Relaxed surfaces of PrSbK2S4 (P2/c)

Miller indices refer to the conventional cell with roughly a = 14.8 Å, b = 4.2 Å, c = 7.2 Å, beta = 99.4°. A slab's termination, or an adsorbate's site, needn't be the most stable one. Unless it was free, the lattice is the bulk crystal's, which may come from another functional.

A (100) slab (8 K, 4 Pr, 16 S and 4 Sb atoms), relaxed in r2SCAN+rVV10:
32
Lattice="7.1579 0 0 0 8.4772 0 0 0 30.0355" pbc="T T F"
Sb 0.378 3.169 8.132
Sb 3.957 5.309 8.132
S 6.719 1.359 9.331
S 2.657 3.389 9.254
S 6.236 5.088 9.254
S 3.14 7.118 9.331
K 1.912 0.966 11.263
K 5.491 7.511 11.263
K 5.24 3.129 11.41
K 1.661 5.349 11.41
S 0.588 3.166 13.447
S 4.167 5.311 13.447
S 4.183 1.04 13.467
S 0.604 7.438 13.467
Pr 6.591 1.062 15.028
Pr 2.987 3.177 15.007
Pr 6.566 5.3 15.007
Pr 3.012 7.415 15.028
S 1.832 1.073 16.588
S 5.395 3.199 16.568
S 1.816 5.278 16.568
S 5.411 7.404 16.588
K 4.338 1.11 18.626
K 0.76 7.367 18.626
K 0.508 3.272 18.772
K 4.087 5.205 18.772
S 2.86 2.879 20.704
S 6.439 5.598 20.704
S 6.921 0.849 20.782
S 3.343 7.628 20.782
Sb 2.043 1.07 21.903
Sb 5.622 7.407 21.903

A (100) slab (4 K, 2 Pr, 8 S and 2 Sb atoms), relaxed in r2SCAN+rVV10 with the first 6 atoms held:
16
Lattice="4.2386 0 0 0 7.1579 0 0 0 27.9815" pbc="T T F"
K 3.295 1.78 12.87
K 0.944 5.359 12.87
S 1.081 0.597 14.976
S 3.158 4.176 14.976
Pr 1.052 3 16.536
Pr 3.187 6.579 16.536
S 2.885 1.758 7.982
S 1.353 5.337 7.982
Sb 1.368 0.307 9.341
Sb 2.871 3.886 9.341
S 1.259 2.958 10.955
S 2.98 6.537 10.955
S 3.174 1.82 18.171
S 1.065 5.399 18.171
K 1.057 0.648 20.146
K 3.182 4.227 20.146

A (101) slab (8 K, 4 Pr, 16 S and 4 Sb atoms), relaxed in r2SCAN+rVV10 with the first 16 atoms held:
32
Lattice="4.2386 0 0 0 17.329 0 0 0 24.8883" pbc="T T F"
S 1.081 2.969 10.824
S 1.281 11.648 10.77
Pr 3.187 4.919 10.949
K 3.295 9.278 10.905
Sb 2.879 13.583 10.949
K 3.295 0.56 10.994
S 1.081 6.869 11.075
S 1.281 15.519 11.129
S 3.158 4.936 13.814
S 2.958 13.615 13.759
Pr 1.052 6.886 13.939
K 0.944 11.245 13.894
Sb 1.359 15.551 13.939
K 0.944 2.527 13.984
S 2.958 0.157 14.119
S 3.158 8.836 14.064
S 3.162 1.013 7.814
K 1.002 7.283 7.839
S 3.074 9.716 7.942
K 0.975 15.907 7.885
Pr 1.053 2.83 8.075
S 3.164 4.83 8.077
Sb 1.526 11.549 8.179
S 3.027 13.571 8.299
S 1.212 15.563 16.59
Sb 2.712 0.256 16.709
S 1.075 6.975 16.811
Pr 3.186 8.975 16.814
S 1.164 2.089 16.947
K 3.237 4.522 17.049
K 3.263 13.227 17.003
S 1.076 10.792 17.074

A (201) slab (24 K, 12 Pr, 48 S and 12 Sb atoms), relaxed in r2SCAN+rVV10 with the first 36 atoms held:
96
Lattice="8.4772 0 0 0 22.0887 0 0 0 29.7329" pbc="T T F"
K 3.295 21.756 12.471
K 7.533 21.756 12.471
K 0.944 10.684 12.571
K 5.183 10.684 12.571
S 2.958 8.439 13.343
S 7.196 8.439 13.343
S 1.081 19.483 13.286
S 5.319 19.483 13.286
Sb 1.359 6.527 13.694
Sb 5.598 6.527 13.694
Pr 3.187 17.572 13.694
Pr 7.426 17.572 13.694
S 2.958 4.616 14.045
S 7.196 4.616 14.045
S 1.081 15.661 14.101
S 5.319 15.661 14.101
K 0.944 2.371 14.816
K 5.183 2.371 14.816
K 3.295 13.387 14.917
K 7.533 13.387 14.917
S 3.158 0.097 15.632
S 7.397 0.097 15.632
S 1.281 11.142 15.688
S 5.519 11.142 15.688
Sb 2.879 9.231 16.039
Sb 7.118 9.231 16.039
Pr 1.052 20.275 16.039
Pr 5.29 20.275 16.039
S 1.281 7.319 16.39
S 5.519 7.319 16.39
S 3.158 18.364 16.446
S 7.397 18.364 16.446
K 3.295 5.074 17.162
K 7.533 5.074 17.162
K 0.944 16.091 17.262
K 5.183 16.091 17.262
K 0.969 4.91 7.767
K 3.192 15.944 7.774
S 1.117 13.914 8.617
S 5.271 13.913 8.615
S 3.146 3.082 8.74
S 7.197 3.204 8.741
Sb 1.554 1.102 9.152
Sb 5.782 1.153 9.159
Pr 3.192 12.016 9.234
Pr 7.432 12.08 9.151
S 1.068 10.194 9.365
S 5.351 10.213 9.398
S 3.109 21.357 9.443
S 7.412 21.447 9.457
K 0.978 19.143 10.13
K 5.314 19.168 10.129
K 3.323 7.98 10.19
K 7.508 8.015 10.207
S 1.253 5.705 10.78
S 3.177 16.831 10.849
S 7.409 16.824 10.936
S 5.512 5.761 10.97
Sb 2.962 3.893 11.162
Sb 7.177 3.925 11.215
Pr 1.042 14.918 11.272
Pr 5.314 14.915 11.274
S 1.298 1.884 11.54
S 5.508 1.891 11.561
S 3.162 12.993 11.804
S 7.407 12.983 11.754
S 5.315 2.765 17.929
S 1.07 2.775 17.978
S 2.969 13.867 18.172
S 7.179 13.874 18.193
Pr 3.163 0.843 18.459
Pr 7.436 0.84 18.461
Sb 1.3 11.833 18.518
Sb 5.515 11.865 18.571
S 2.965 9.997 18.762
S 1.068 21.022 18.797
S 5.301 21.016 18.884
S 7.224 10.053 18.953
K 0.969 7.743 19.526
K 5.154 7.778 19.542
K 3.164 18.679 19.604
K 7.499 18.704 19.603
S 3.126 5.545 20.335
S 1.065 16.399 20.276
S 5.368 16.489 20.29
S 7.41 5.564 20.368
Pr 5.285 3.742 20.499
Pr 1.045 3.678 20.582
Sb 2.695 14.605 20.574
Sb 6.923 14.656 20.581
S 1.28 12.554 20.992
S 5.331 12.675 20.993
S 3.206 1.845 21.118
S 7.36 1.844 21.116
K 7.508 10.848 21.966
K 5.285 21.903 21.959
